Relaxed surfaces of Cu3Ag (Pm-3m)

Miller indices refer to the conventional cell with roughly a = 3.8 Å. A slab's termination, or an adsorbate's site, needn't be the most stable one. Unless it was free, the lattice is the bulk crystal's, which may come from another functional.

A (311) slab (10 Ag and 30 Cu atoms), relaxed in r2SCAN:
40
Lattice="5.2702 0 0 2.6351 8.7396 0 0 0 24.5125" pbc="T T F"
Ag 5.274 6.305 7.201
Cu 1.336 1.918 7.361
Cu 3.942 1.918 7.361
Cu 2.639 6.533 7.484
Ag 2.639 4.022 8.133
Cu 3.976 8.364 8.306
Cu 6.571 8.364 8.305
Cu 5.274 3.918 8.381
Ag 5.274 1.544 9.507
Cu 2.639 1.611 9.461
Cu 3.982 5.904 9.452
Cu 6.566 5.905 9.452
Cu 1.346 3.571 10.559
Cu 3.93 3.571 10.558
Cu 2.637 7.908 10.577
Ag 5.272 7.942 10.566
Cu 1.329 1.188 11.705
Cu 3.942 1.189 11.704
Ag 2.636 5.555 11.701
Cu 5.271 5.552 11.681
Cu 2.634 3.187 12.832
Ag 5.269 3.184 12.811
Cu 3.963 7.551 12.808
Cu 6.577 7.551 12.808
Ag 2.633 0.797 13.946
Cu 5.268 0.832 13.936
Cu 3.976 5.168 13.954
Cu 6.56 5.169 13.953
Ag 2.631 7.195 15.005
Cu 1.339 2.835 15.061
Cu 3.923 2.836 15.061
Cu 5.266 7.128 15.051
Cu 2.631 4.822 16.132
Cu 1.334 0.376 16.207
Cu 3.929 0.376 16.206
Ag 5.266 4.717 16.38
Cu 5.266 2.206 17.028
Cu 3.963 6.822 17.152
Cu 6.569 6.822 17.152
Ag 2.631 2.435 17.311

A (211) slab (14 Ag and 42 Cu atoms), relaxed in r2SCAN:
56
Lattice="5.2702 0 0 0 12.9093 0 0 0 25.0496" pbc="T T F"
Ag 2.635 10.72 7.242
Cu 0 10.988 7.486
Cu 1.333 0.013 8.057
Cu 3.938 0.013 8.057
Cu 1.299 6.371 8.124
Cu 3.971 6.371 8.124
Ag 0 8.596 8.503
Ag 0 2.183 8.61
Cu 2.635 2.15 8.819
Cu 2.635 8.531 8.767
Cu 1.353 4.253 9.447
Cu 3.917 4.253 9.447
Cu 1.347 10.665 9.519
Cu 3.924 10.665 9.519
Cu 0 0.002 10.235
Cu 0 6.461 10.24
Ag 2.635 6.403 10.294
Ag 2.635 12.871 10.293
Cu 1.298 2.146 10.983
Cu 3.972 2.146 10.983
Cu 1.296 8.585 10.99
Cu 3.974 8.585 10.99
Ag 0 4.314 11.745
Cu 2.635 4.276 11.783
Cu 2.635 10.728 11.793
Ag 0 10.765 11.772
Cu 1.318 0 12.525
Cu 3.953 0 12.525
Cu 1.318 6.455 12.525
Cu 3.953 6.455 12.525
Ag 2.635 2.144 13.278
Cu 0 2.181 13.257
Cu 0 8.633 13.266
Ag 2.635 8.595 13.305
Cu 1.339 4.324 14.06
Cu 3.931 4.324 14.06
Cu 1.337 10.763 14.066
Cu 3.933 10.763 14.066
Ag 0 0.038 14.756
Cu 2.635 6.448 14.809
Ag 0 6.506 14.755
Cu 2.635 12.907 14.814
Cu 1.288 2.244 15.531
Cu 3.982 2.244 15.531
Cu 1.282 8.656 15.602
Cu 3.988 8.656 15.602
Cu 0 10.759 16.231
Cu 0 4.378 16.283
Ag 2.635 10.726 16.44
Ag 2.635 4.314 16.546
Cu 1.336 6.538 16.925
Cu 3.934 6.538 16.925
Cu 1.302 12.896 16.992
Cu 3.968 12.896 16.992
Cu 2.635 1.921 17.563
Ag 0 2.189 17.807

A (221) slab (9 Ag and 27 Cu atoms), relaxed in r2SCAN with the first 16 atoms held:
36
Lattice="5.2702 0 0 2.6351 7.9053 0 0 0 24.9587" pbc="T T F"
Ag 2.635 6.149 10.305
Cu 5.27 6.149 10.305
Cu 1.318 3.953 10.927
Cu 3.953 3.953 10.927
Cu 2.635 1.757 11.548
Ag 5.27 1.757 11.548
Cu 3.953 7.466 12.169
Cu 6.588 7.466 12.169
Cu 2.635 5.27 12.79
Ag 5.27 5.27 12.79
Cu 1.318 3.074 13.411
Cu 3.953 3.074 13.411
Ag 2.635 0.878 14.032
Cu 5.27 0.878 14.032
Cu 3.953 6.588 14.653
Cu 6.588 6.588 14.653
Cu 1.219 1.234 7.428
Cu 4.051 1.234 7.428
Ag 5.27 6.984 7.727
Cu 2.635 7.02 7.89
Cu 4 4.845 8.501
Cu 6.541 4.845 8.501
Ag 2.635 2.695 8.996
Cu 5.27 2.722 9.029
Cu 1.35 0.437 9.729
Cu 3.92 0.437 9.729
Ag 2.635 4.378 15.213
Cu 5.27 4.312 15.263
Cu 1.321 2.138 15.911
Cu 3.949 2.138 15.911
Cu 5.27 7.814 16.479
Ag 2.635 7.902 16.644
Cu 4.007 5.679 17.032
Cu 6.534 5.679 17.032
Cu 2.635 3.542 17.582
Ag 5.27 3.446 17.764

A (211) slab (7 Ag and 21 Cu atoms), relaxed in r2SCAN with the first 12 atoms held:
28
Lattice="5.2702 0 0 0 6.4546 0 0 0 24.2889" pbc="T T F"
Cu 1.318 2.152 10.243
Cu 3.953 2.152 10.243
Ag 0 4.303 11.003
Cu 2.635 4.303 11.003
Cu 1.318 0 11.764
Cu 3.953 0 11.764
Cu 0 2.152 12.525
Ag 2.635 2.152 12.525
Cu 1.318 4.303 13.285
Cu 3.953 4.303 13.285
Ag 0 0 14.046
Cu 2.635 0 14.046
Cu 1.291 6.422 7.377
Cu 3.979 6.422 7.377
Ag 0 2.181 7.864
Cu 2.635 2.148 8.06
Cu 1.351 4.261 8.686
Cu 3.919 4.261 8.686
Cu 0 6.447 9.496
Ag 2.635 6.418 9.528
Cu 1.291 2.214 14.787
Cu 3.979 2.214 14.787
Cu 0 4.332 15.534
Ag 2.635 4.309 15.727
Cu 1.315 0.021 16.267
Cu 3.955 0.021 16.267
Cu 2.635 1.959 16.841
Ag 0 2.185 17.084
